Relaxed structures: amorphous Ga0.6Zr0.4O1.24N0.31 on 4H-SiC

The learned potential PET-MAD made the insulator by melting and quenching. DFT then relaxed each cell, the stacks only partly.

A periodic stack with two interfaces, and hydrogen caps where the channel is cut (C120Ga25H24N15O61Si120Zr17), relaxed in r2SCAN:
382
Lattice="9.2284 5.328 0 -9.2284 5.328 0 0 0 45.1366" pbc="T T T"
Si -9.22 5.328 0.012
Si -6.131 5.315 0.023
Si -1.523 7.993 0.007
Si 6.156 5.311 0.062
Si 1.546 7.987 0.116
Si 4.637 7.971 0.065
C -3.038 1.76 0.63
C 0.023 1.779 0.566
C -4.598 4.441 0.642
C -1.53 4.416 0.593
C 1.531 4.435 0.594
C 4.603 4.432 0.619
C -7.681 4.451 0.642
C -6.126 7.099 0.587
C -3.059 7.085 0.597
C -0.002 7.099 0.647
C -1.524 9.766 0.635
C 3.084 7.088 0.659
Si -3.062 1.774 2.512
Si 0.002 1.781 2.483
Si -7.689 4.446 2.53
Si -4.61 4.443 2.524
Si -1.535 4.43 2.493
Si 1.536 4.439 2.491
Si 4.606 4.439 2.511
Si -6.147 7.104 2.498
Si -3.075 7.097 2.506
Si -0.004 7.098 2.523
Si 3.078 7.092 2.53
Si -1.534 9.769 2.523
C -1.538 0.888 3.142
C 1.538 0.888 3.142
C -6.152 3.552 3.142
C -3.076 3.552 3.142
C 0 3.552 3.142
C 3.076 3.552 3.142
C 6.152 3.552 3.142
C -4.614 6.216 3.142
C -1.538 6.216 3.142
C 1.538 6.216 3.142
C 4.614 6.216 3.142
C 0 8.88 3.142
Si -1.538 0.888 5.036
Si 1.538 0.888 5.036
Si -6.152 3.552 5.036
Si -3.076 3.552 5.036
Si 0 3.552 5.036
Si 3.076 3.552 5.036
Si 6.152 3.552 5.036
Si -4.614 6.216 5.036
Si -1.538 6.216 5.036
Si 1.538 6.216 5.036
Si 4.614 6.216 5.036
Si 0 8.88 5.036
C -3.076 1.776 5.666
C 0 1.776 5.666
C 3.076 1.776 5.666
C -7.69 4.44 5.666
C -4.614 4.44 5.666
C -1.538 4.44 5.666
C 1.538 4.44 5.666
C 4.614 4.44 5.666
C 7.69 4.44 5.666
C -3.076 7.104 5.666
C 0 7.104 5.666
C 3.076 7.104 5.666
Si -3.076 1.776 7.554
Si 0 1.776 7.554
Si 3.076 1.776 7.554
Si -7.69 4.44 7.554
Si -4.614 4.44 7.554
Si -1.538 4.44 7.554
Si 1.538 4.44 7.554
Si 4.614 4.44 7.554
Si 7.69 4.44 7.554
Si -3.076 7.104 7.554
Si 0 7.104 7.554
Si 3.076 7.104 7.554
C 0 0 8.178
C -4.614 2.664 8.178
C -1.538 2.664 8.178
C 1.538 2.664 8.178
C 4.614 2.664 8.178
C -6.152 5.328 8.178
C -3.076 5.328 8.178
C 0 5.328 8.178
C 3.076 5.328 8.178
C 6.152 5.328 8.178
C -1.538 7.992 8.178
C 1.538 7.992 8.178
Si 0 0 10.071
Si -4.614 2.664 10.071
Si -1.538 2.664 10.071
Si 1.538 2.664 10.071
Si 4.614 2.664 10.071
Si -6.152 5.328 10.071
Si -3.076 5.328 10.071
Si 0 5.328 10.071
Si 3.076 5.328 10.071
Si 6.152 5.328 10.071
Si -1.538 7.992 10.071
Si 1.538 7.992 10.071
C -3.076 1.776 10.702
C 0 1.776 10.702
C 3.076 1.776 10.702
C -7.69 4.44 10.702
C -4.614 4.44 10.702
C -1.538 4.44 10.702
C 1.538 4.44 10.702
C 4.614 4.44 10.702
C 7.69 4.44 10.702
C -3.076 7.104 10.702
C 0 7.104 10.702
C 3.076 7.104 10.702
H -3.076 1.776 11.772
H 0 1.776 11.772
H 3.076 1.776 11.772
H -7.69 4.44 11.772
H -4.614 4.44 11.772
H -1.538 4.44 11.772
H 1.538 4.44 11.772
H 4.614 4.44 11.772
H 7.69 4.44 11.772
H -3.076 7.104 11.772
H 0 7.104 11.772
H 3.076 7.104 11.772
H -3.076 1.776 15.632
H 0 1.776 15.632
H 3.076 1.776 15.632
H -7.69 4.44 15.632
H -4.614 4.44 15.632
H -1.538 4.44 15.632
H 1.538 4.44 15.632
H 4.614 4.44 15.632
H 7.69 4.44 15.632
H -3.076 7.104 15.632
H 0 7.104 15.632
H 3.076 7.104 15.632
C -3.076 1.776 16.702
C 0 1.776 16.702
C 3.076 1.776 16.702
C -7.69 4.44 16.702
C -4.614 4.44 16.702
C -1.538 4.44 16.702
C 1.538 4.44 16.702
C 4.614 4.44 16.702
C 7.69 4.44 16.702
C -3.076 7.104 16.702
C 0 7.104 16.702
C 3.076 7.104 16.702
Si 0 0 17.333
Si -4.614 2.664 17.333
Si -1.538 2.664 17.333
Si 1.538 2.664 17.333
Si 4.614 2.664 17.333
Si -6.152 5.328 17.333
Si -3.076 5.328 17.333
Si 0 5.328 17.333
Si 3.076 5.328 17.333
Si 6.152 5.328 17.333
Si -1.538 7.992 17.333
Si 1.538 7.992 17.333
C 0 0 19.227
C -4.614 2.664 19.227
C -1.538 2.664 19.227
C 1.538 2.664 19.227
C 4.614 2.664 19.227
C -6.152 5.328 19.227
C -3.076 5.328 19.227
C 0 5.328 19.227
C 3.076 5.328 19.227
C 6.152 5.328 19.227
C -1.538 7.992 19.227
C 1.538 7.992 19.227
Si -3.076 1.776 19.85
Si 0 1.776 19.85
Si 3.076 1.776 19.85
Si -7.69 4.44 19.85
Si -4.614 4.44 19.85
Si -1.538 4.44 19.85
Si 1.538 4.44 19.85
Si 4.614 4.44 19.85
Si 7.69 4.44 19.85
Si -3.076 7.104 19.85
Si 0 7.104 19.85
Si 3.076 7.104 19.85
C -3.076 1.776 21.738
C 0 1.776 21.738
C 3.076 1.776 21.738
C -7.69 4.44 21.738
C -4.614 4.44 21.738
C -1.538 4.44 21.738
C 1.538 4.44 21.738
C 4.614 4.44 21.738
C 7.69 4.44 21.738
C -3.076 7.104 21.738
C 0 7.104 21.738
C 3.076 7.104 21.738
Si -1.538 0.888 22.369
Si 1.538 0.888 22.369
Si -6.152 3.552 22.369
Si -3.076 3.552 22.369
Si 0 3.552 22.369
Si 3.076 3.552 22.369
Si 6.152 3.552 22.369
Si -4.614 6.216 22.369
Si -1.538 6.216 22.369
Si 1.538 6.216 22.369
Si 4.614 6.216 22.369
Si 0 8.88 22.369
C -1.538 0.888 24.262
C 1.538 0.888 24.262
C -6.152 3.552 24.262
C -3.076 3.552 24.262
C 0 3.552 24.262
C 3.076 3.552 24.262
C 6.152 3.552 24.262
C -4.614 6.216 24.262
C -1.538 6.216 24.262
C 1.538 6.216 24.262
C 4.614 6.216 24.262
C 0 8.88 24.262
Si -3.078 1.778 24.898
Si -0.004 1.777 24.892
Si -7.692 4.441 24.881
Si -4.613 4.436 24.897
Si -1.544 4.44 24.899
Si 1.541 4.439 24.902
Si 4.612 4.439 24.892
Si 7.687 4.441 24.895
Si -6.154 7.102 24.89
Si -3.078 7.112 24.908
Si -0.005 7.107 24.894
Si 3.078 7.096 24.888
C -3.086 1.788 26.792
C -0.021 1.784 26.779
C 3.055 1.766 26.776
C -4.618 4.433 26.804
C -1.56 4.45 26.791
C 1.536 4.436 26.81
C 4.604 4.443 26.767
C 7.677 4.457 26.784
C -3.091 7.13 26.813
C -0.011 7.112 26.786
C 3.076 7.088 26.775
C 1.528 9.765 26.759
Si 1.546 7.979 27.35
Si -0.014 0.011 27.384
Si 1.51 2.647 27.393
Si -1.552 2.673 27.444
Si 4.566 2.678 27.428
Si -6.167 5.315 27.378
Si -0.01 5.329 27.39
Si 3.083 5.319 27.437
Si 6.135 5.347 27.389
Si -3.094 5.352 27.408
Si 4.602 7.976 27.415
Si -1.538 8.025 27.451
O 1.531 2.575 29.05
O -1.569 2.724 29.049
O -9.211 5.319 29.022
O -6.166 5.258 29.043
O -0.076 5.342 29.018
O 6.062 5.346 29.041
O 1.608 7.976 28.999
O 3.164 5.25 29.098
O -3.147 5.481 29.073
O 4.498 7.898 29.071
N 4.46 2.707 29.175
N -1.519 8.078 29.206
Ga 2.834 3.595 30.022
Ga -3.187 8.813 29.959
Ga 0.146 8.558 30.061
Ga 1.286 0.758 30.168
Ga 4.804 6.327 30.244
Ga 3.049 8.784 30.195
Zr -1.442 5.799 30.354
Zr -4.643 6.25 30.49
Ga -1.515 2.45 30.819
O 1.426 9.633 30.938
O 2.735 1.619 31.137
O -4.852 4.361 31.244
O 3.249 7.1 31.178
O 5.182 4.609 31.268
O 0.096 1.759 31.419
N -3.043 7.12 31.407
N -0.142 7.058 31.497
O -1.833 4.196 31.554
N -3.1 1.8 31.685
O 2.075 4.21 31.678
Zr 1.768 6.439 32.291
Ga -3.547 3.612 32.432
Ga -1.63 7.834 32.385
Ga 6.289 5.428 32.525
Zr 1.566 2.358 32.777
N -1.458 9.495 33.229
O 1.532 8.128 33.427
O 3.618 2.368 33.532
O -7.564 5.832 33.55
N -3.952 4.604 33.961
O 2.405 5.714 33.995
O 5.367 5.1 34.185
Zr 3.515 4.21 34.376
Zr -5.514 5.762 34.444
Zr 0.731 9.526 34.364
O 1.372 3.203 34.684
Ga 6.901 4.361 34.904
O -1.357 5.835 35.51
O -2.799 2.757 35.6
O 8.241 5.569 35.645
O -6.904 4.651 35.728
Zr -2.927 4.763 35.868
O -0.076 8.418 35.982
N -4.479 6.222 36.103
O 3.521 3.656 36.279
O -2.66 8.817 36.481
Ga -1.724 1.762 36.562
Ga -0.26 6.682 36.651
Zr 1.355 3.393 36.758
O 1.203 5.465 36.777
Ga -4.267 7.889 36.835
Ga -1.011 9.669 37.195
O -0.663 3.118 37.391
Ga -7.08 5.107 37.465
O 1.575 1.558 37.724
O 7.1 5.802 37.913
O -2.494 5.223 38.335
N 0.436 9.981 38.367
O -3.445 2.819 38.49
Zr 1.963 5.951 38.642
N -0.167 6.92 38.607
O 2.104 3.913 38.672
O -5.684 5.134 38.749
O 4.106 5.595 38.703
O -4.425 8.04 38.658
O 2.447 7.972 38.801
Ga -1.733 3.576 39.013
Ga 5.766 6.326 39.005
Ga 0.51 1.055 39.255
Ga 0.62 8.448 39.402
Ga 3.733 3.947 39.627
Ga -1.59 6.241 39.62
Zr -5.1 3.341 39.688
O -0.91 2.113 39.935
Zr -4.729 6.516 39.972
O 1.937 5.641 40.629
O -1.313 4.691 40.673
O 5.313 7.089 40.667
O -2.805 7.247 40.673
O 3.256 2.392 40.9
O -4.225 4.809 40.958
N -8.193 5.843 40.987
O 7.335 4.98 41.236
O 0.431 8.155 41.216
O 4.633 4.37 41.278
O 3.08 8.573 41.441
Zr -0.773 1.198 41.857
Zr -2.776 8.761 42.084
Zr 1.512 9.697 42.216
Zr 1.274 6.423 42.309
Zr 4.756 6.285 42.398
Ga -1.426 4.399 42.541
Ga 3.164 3.453 42.551
Ga -4.624 4.252 42.693
N -1.441 2.638 43.253
N 3 5.351 43.312
O 1.726 2.666 43.425
O 4.72 2.748 43.445
O -3.075 5.155 43.446
N -0.091 5.418 43.368
O -6.096 5.182 43.48
O -9.175 5.297 43.483
O 6.107 5.253 43.531
N 4.687 7.935 43.516
O -1.605 8.087 43.514
O 1.518 8.002 43.62
Si -1.514 2.645 45.001
Si 1.569 2.666 45.054
Si -3.054 5.298 45.13
Si -0.011 5.33 45.094
Si 3.051 5.331 45.089
Si -4.577 7.987 45.12

A periodic stack with two interfaces, and hydrogen caps where the channel is cut (C120Ga25H24N15O61Si120Zr17), relaxed in r2SCAN:
382
Lattice="9.2284 5.328 0 -9.2284 5.328 0 0 0 45.6327" pbc="T T T"
Si -3.106 5.275 0.003
Si 1.516 2.646 0.371
C -0.021 1.734 0.6
C -4.641 4.409 0.614
C -1.544 4.419 0.595
C 1.525 4.426 0.628
C 4.634 4.397 0.606
C -6.141 7.096 0.614
C -3.073 7.056 0.619
C -0.012 7.08 0.613
C 3.058 7.058 0.639
C 6.152 7.075 0.631
C -1.53 9.71 0.584
C 1.534 9.735 0.61
Si -0.015 1.765 2.538
Si -4.621 4.428 2.498
Si -1.545 4.438 2.49
Si 1.535 4.449 2.546
Si 4.627 4.437 2.496
Si -3.068 7.099 2.503
Si -0.007 7.104 2.489
Si 3.077 7.098 2.5
Si 6.149 7.101 2.492
Si -1.533 9.749 2.48
Si 1.536 9.752 2.496
Si -6.143 7.103 2.552
C -1.538 0.888 3.142
C 1.538 0.888 3.142
C -6.152 3.552 3.142
C -3.076 3.552 3.142
C 0 3.552 3.142
C 3.076 3.552 3.142
C 6.152 3.552 3.142
C -4.614 6.216 3.142
C -1.538 6.216 3.142
C 1.538 6.216 3.142
C 4.614 6.216 3.142
C 0 8.88 3.142
Si -1.538 0.888 5.036
Si 1.538 0.888 5.036
Si -6.152 3.552 5.036
Si -3.076 3.552 5.036
Si 0 3.552 5.036
Si 3.076 3.552 5.036
Si 6.152 3.552 5.036
Si -4.614 6.216 5.036
Si -1.538 6.216 5.036
Si 1.538 6.216 5.036
Si 4.614 6.216 5.036
Si 0 8.88 5.036
C -3.076 1.776 5.666
C 0 1.776 5.666
C 3.076 1.776 5.666
C -7.69 4.44 5.666
C -4.614 4.44 5.666
C -1.538 4.44 5.666
C 1.538 4.44 5.666
C 4.614 4.44 5.666
C 7.69 4.44 5.666
C -3.076 7.104 5.666
C 0 7.104 5.666
C 3.076 7.104 5.666
Si -3.076 1.776 7.554
Si 0 1.776 7.554
Si 3.076 1.776 7.554
Si -7.69 4.44 7.554
Si -4.614 4.44 7.554
Si -1.538 4.44 7.554
Si 1.538 4.44 7.554
Si 4.614 4.44 7.554
Si 7.69 4.44 7.554
Si -3.076 7.104 7.554
Si 0 7.104 7.554
Si 3.076 7.104 7.554
C 0 0 8.178
C -4.614 2.664 8.178
C -1.538 2.664 8.178
C 1.538 2.664 8.178
C 4.614 2.664 8.178
C -6.152 5.328 8.178
C -3.076 5.328 8.178
C 0 5.328 8.178
C 3.076 5.328 8.178
C 6.152 5.328 8.178
C -1.538 7.992 8.178
C 1.538 7.992 8.178
Si 0 0 10.071
Si -4.614 2.664 10.071
Si -1.538 2.664 10.071
Si 1.538 2.664 10.071
Si 4.614 2.664 10.071
Si -6.152 5.328 10.071
Si -3.076 5.328 10.071
Si 0 5.328 10.071
Si 3.076 5.328 10.071
Si 6.152 5.328 10.071
Si -1.538 7.992 10.071
Si 1.538 7.992 10.071
C -3.076 1.776 10.702
C 0 1.776 10.702
C 3.076 1.776 10.702
C -7.69 4.44 10.702
C -4.614 4.44 10.702
C -1.538 4.44 10.702
C 1.538 4.44 10.702
C 4.614 4.44 10.702
C 7.69 4.44 10.702
C -3.076 7.104 10.702
C 0 7.104 10.702
C 3.076 7.104 10.702
H -3.076 1.776 11.772
H 0 1.776 11.772
H 3.076 1.776 11.772
H -7.69 4.44 11.772
H -4.614 4.44 11.772
H -1.538 4.44 11.772
H 1.538 4.44 11.772
H 4.614 4.44 11.772
H 7.69 4.44 11.772
H -3.076 7.104 11.772
H 0 7.104 11.772
H 3.076 7.104 11.772
H -3.076 1.776 15.632
H 0 1.776 15.632
H 3.076 1.776 15.632
H -7.69 4.44 15.632
H -4.614 4.44 15.632
H -1.538 4.44 15.632
H 1.538 4.44 15.632
H 4.614 4.44 15.632
H 7.69 4.44 15.632
H -3.076 7.104 15.632
H 0 7.104 15.632
H 3.076 7.104 15.632
C -3.076 1.776 16.702
C 0 1.776 16.702
C 3.076 1.776 16.702
C -7.69 4.44 16.702
C -4.614 4.44 16.702
C -1.538 4.44 16.702
C 1.538 4.44 16.702
C 4.614 4.44 16.702
C 7.69 4.44 16.702
C -3.076 7.104 16.702
C 0 7.104 16.702
C 3.076 7.104 16.702
Si 0 0 17.333
Si -4.614 2.664 17.333
Si -1.538 2.664 17.333
Si 1.538 2.664 17.333
Si 4.614 2.664 17.333
Si -6.152 5.328 17.333
Si -3.076 5.328 17.333
Si 0 5.328 17.333
Si 3.076 5.328 17.333
Si 6.152 5.328 17.333
Si -1.538 7.992 17.333
Si 1.538 7.992 17.333
C 0 0 19.227
C -4.614 2.664 19.227
C -1.538 2.664 19.227
C 1.538 2.664 19.227
C 4.614 2.664 19.227
C -6.152 5.328 19.227
C -3.076 5.328 19.227
C 0 5.328 19.227
C 3.076 5.328 19.227
C 6.152 5.328 19.227
C -1.538 7.992 19.227
C 1.538 7.992 19.227
Si -3.076 1.776 19.85
Si 0 1.776 19.85
Si 3.076 1.776 19.85
Si -7.69 4.44 19.85
Si -4.614 4.44 19.85
Si -1.538 4.44 19.85
Si 1.538 4.44 19.85
Si 4.614 4.44 19.85
Si 7.69 4.44 19.85
Si -3.076 7.104 19.85
Si 0 7.104 19.85
Si 3.076 7.104 19.85
C -3.076 1.776 21.738
C 0 1.776 21.738
C 3.076 1.776 21.738
C -7.69 4.44 21.738
C -4.614 4.44 21.738
C -1.538 4.44 21.738
C 1.538 4.44 21.738
C 4.614 4.44 21.738
C 7.69 4.44 21.738
C -3.076 7.104 21.738
C 0 7.104 21.738
C 3.076 7.104 21.738
Si -1.538 0.888 22.369
Si 1.538 0.888 22.369
Si -6.152 3.552 22.369
Si -3.076 3.552 22.369
Si 0 3.552 22.369
Si 3.076 3.552 22.369
Si 6.152 3.552 22.369
Si -4.614 6.216 22.369
Si -1.538 6.216 22.369
Si 1.538 6.216 22.369
Si 4.614 6.216 22.369
Si 0 8.88 22.369
C -1.538 0.888 24.262
C 1.538 0.888 24.262
C -6.152 3.552 24.262
C -3.076 3.552 24.262
C 0 3.552 24.262
C 3.076 3.552 24.262
C 6.152 3.552 24.262
C -4.614 6.216 24.262
C -1.538 6.216 24.262
C 1.538 6.216 24.262
C 4.614 6.216 24.262
C 0 8.88 24.262
Si -3.072 1.774 24.885
Si 0.001 1.782 24.892
Si 3.077 1.782 24.885
Si -7.693 4.441 24.88
Si -4.605 4.444 24.866
Si -1.53 4.448 24.905
Si 1.534 4.45 24.912
Si 4.616 4.445 24.903
Si 7.686 4.446 24.898
Si -3.07 7.107 24.893
Si -0.002 7.103 24.912
Si 3.071 7.098 24.89
C -3.068 1.792 26.772
C 0.003 1.804 26.782
C 3.082 1.804 26.778
C -7.688 4.461 26.764
C -4.59 4.466 26.751
C -1.519 4.473 26.793
C 1.53 4.478 26.828
C 4.62 4.465 26.811
C 7.683 4.478 26.817
C -3.06 7.133 26.781
C -0.001 7.135 26.809
C 3.072 7.109 26.779
Si -4.612 2.688 27.304
Si -6.134 5.34 27.305
Si 0.008 0.034 27.375
Si -1.539 2.7 27.423
Si 1.538 2.702 27.395
Si 4.628 2.684 27.421
Si 3.074 5.333 27.434
Si -3.049 5.359 27.391
Si 6.146 5.369 27.445
Si -1.527 8.033 27.421
Si 1.541 8.018 27.433
Si -0.006 5.381 27.533
O 0.02 0.08 29.041
O -1.573 2.749 29.036
O 1.581 2.701 29.044
O -6.1 5.283 28.961
O -4.507 7.983 29.041
O 4.575 8.006 28.952
O 1.546 8.054 29.046
O 3.134 5.304 29.128
O -3.027 5.391 29.058
O 6.101 5.46 29.146
O -1.552 8.127 29.094
N -0.038 5.447 29.285
Ga 4.529 6.332 29.867
Ga -1.44 4.305 30.029
Zr -7.53 6.231 30.204
Ga 0.364 7.245 30.236
Zr -3.103 7.271 30.315
Zr -5.033 4.209 30.445
Zr 7.893 4.919 30.636
Zr 1.67 4.298 30.738
O -3.036 3.879 31.197
O -4.495 6.122 31.172
O -0.174 3.616 31.343
O 2.378 2.351 31.44
O 1.456 6.253 31.352
N 4.212 7.247 31.476
N -0.112 8.74 31.476
O 0.231 0.698 31.559
N -6.594 4.815 31.594
O -2.778 8.95 31.561
N -1.819 6.372 31.914
O 7.196 6.45 31.992
Ga -3.396 2.266 32.267
Ga -0.436 2.169 32.492
O 2.748 4.594 32.51
Ga 2.835 6.563 32.629
Ga -2.768 5.024 32.759
Zr -5.765 6.544 32.816
Ga 1.235 9.479 32.765
Zr -1.533 8.082 32.981
O 2.208 8.088 33.559
O -2.817 3.334 33.656
O -4.199 5.576 33.791
O -7.267 5.986 34.011
N -0.148 2.746 34.24
O 4.163 2.671 34.159
O -0.151 9.433 34.18
Ga 3.17 4.223 34.339
O 3.425 6.051 34.469
O -2.319 7.447 34.748
Ga -1.821 2.696 35.108
Ga 1.339 1.914 35.213
Ga 0.295 4.545 35.463
Zr 2.179 7.414 35.54
N 0.387 6.397 35.582
Zr -4.06 6.564 35.593
N 1.958 3.658 35.778
Ga 0.154 9.917 35.981
O 6.414 6.909 36.055
O -1.376 4.094 36.295
O -4.246 4.54 36.338
Ga -1.171 7.142 36.266
O 1.93 9.358 36.415
O 0.308 1.039 36.552
O -5.84 6.724 36.572
O 4.858 4.365 36.94
O -1.078 8.918 36.918
O 3.297 7.035 37.073
Ga -5.904 4.948 37.309
N -2.641 6.548 37.331
Zr 5.118 6.395 37.386
Zr 3.123 3.538 37.712
Zr -2.818 4.486 37.765
Zr -2.781 8.824 38.313
Zr 0.229 1.7 38.569
O -3.904 2.687 38.777
O 2.147 2.065 38.934
O 4.649 2.795 38.941
O 2.477 4.916 38.874
O 6.327 5.595 38.89
N -4.977 5.117 38.963
N -1.205 3.154 39.168
O 0.004 10.649 39.296
Ga -5.373 6.732 39.828
Ga -2.481 1.869 40.031
O -1.98 8.497 39.977
Ga -4.703 3.77 40.264
Ga -0.915 9.789 40.633
Ga 2.036 4.946 40.652
Ga -1.446 4.407 40.806
O 0.233 5.032 41.054
N -3.053 3.408 41.244
O -6.05 3.647 41.442
O 7.52 5.985 41.377
O 2.841 3.562 41.471
O -4.631 6.675 41.585
O -1.824 6.139 41.71
O -7.464 6.239 41.734
O 2.139 6.471 41.68
O 0.148 8.763 41.694
Zr 0.102 6.711 42.471
Zr 3.044 2.083 42.638
Zr -7.47 4.368 42.564
Ga -3.091 6.774 42.906
Ga -3.199 3.359 43.14
Ga 7.672 6.184 43.214
Ga 3.105 6.93 43.198
O 0.004 0.002 43.941
N -1.578 2.622 43.851
O -1.626 7.66 43.895
N 1.537 7.925 43.868
N 4.533 7.903 43.902
O -3.197 5.193 43.97
O 3.08 5.241 44.023
O 6.281 5.247 43.974
O 0.062 5.378 43.977
O -6.329 5.532 44.007
O -4.503 7.762 43.977
Si -1.547 7.917 45.54
Si -1.566 2.653 45.558
Si -6.177 5.3 45.619
Si -0.018 5.322 45.585
Si 3.102 5.285 45.625
Si 6.166 5.298 45.583
Si 1.527 7.942 45.575
Si 4.587 7.927 45.598
Si -4.561 7.962 45.62
Si 0.006 10.59 45.593
